Relaxed crystal structures

AuPO3 (Pnna), relaxed in r2SCAN:
{"group": "Pnna", "cell": {"a": 5.935, "b": 4.267, "c": 14.642}, "sites": [["Au", "4a", 0, 0, 0], ["P", "4c", 0.25, 0, 0.1823], ["O", "4d", 0.3577, 0.25, 0.25], ["O", "8e", 0.0603, 0.1514, 0.1308]]}

AuNO3 (Cmcm), relaxed in r2SCAN:
{"group": "Cmcm", "cell": {"a": 5.24, "b": 10.817, "c": 5.606}, "sites": [["Au", "4a", 0, 0, 0], ["N", "4c", 0, 0.245, 0.25], ["O", "4c", 0, 0.3568, 0.25], ["O", "8f", 0, 0.1876, 0.0495]]}

CuAsO3 (Pnna), relaxed in r2SCAN:
{"group": "Pnna", "cell": {"a": 5.463, "b": 4.453, "c": 14.551}, "sites": [["Cu", "4a", 0, 0, 0], ["As", "4c", 0.25, 0, 0.1745], ["O", "4d", 0.3927, 0.25, 0.25], ["O", "8e", 0.0278, 0.1676, 0.1159]]}

Au2P2S6 (R-3m), relaxed in r2SCAN:
{"group": "R-3m", "cell": {"a": 27.596, "c": 8.94}, "sites": [["Au", "18g", 0.3233, 0, 0.5], ["P", "18f", 0.4472, 0, 0], ["S", "36i", 0.43, 0.0395, 0.1627], ["S", "18h", 0.5294, 0.4706, 0.9281]]}

Au2P2S6 (C2/c), relaxed in LAK:
{"group": "C2/c", "cell": {"a": 17.571, "b": 5.647, "c": 12.4, "beta": 105}, "sites": [["Au", "4a", 0, 0, 0], ["Au", "4e", 0, -0.008, 0.25], ["P", "8f", 0.1681, 0.1975, -0.053], ["S", "8f", 0.0831, 0.3304, 0.0108], ["S", "8f", 0.1374, -0.0034, -0.1921], ["S", "8f", 0.2576, 0.0203, 0.0694]]}

AuAsO3 (Pnna), relaxed in r2SCAN:
{"group": "Pnna", "cell": {"a": 5.918, "b": 4.435, "c": 15.238}, "sites": [["Au", "4a", 0, 0, 0], ["As", "4c", 0.25, 0, 0.1779], ["O", "4d", 0.3826, 0.25, 0.25], ["O", "8e", 0.0445, 0.1751, 0.1238]]}
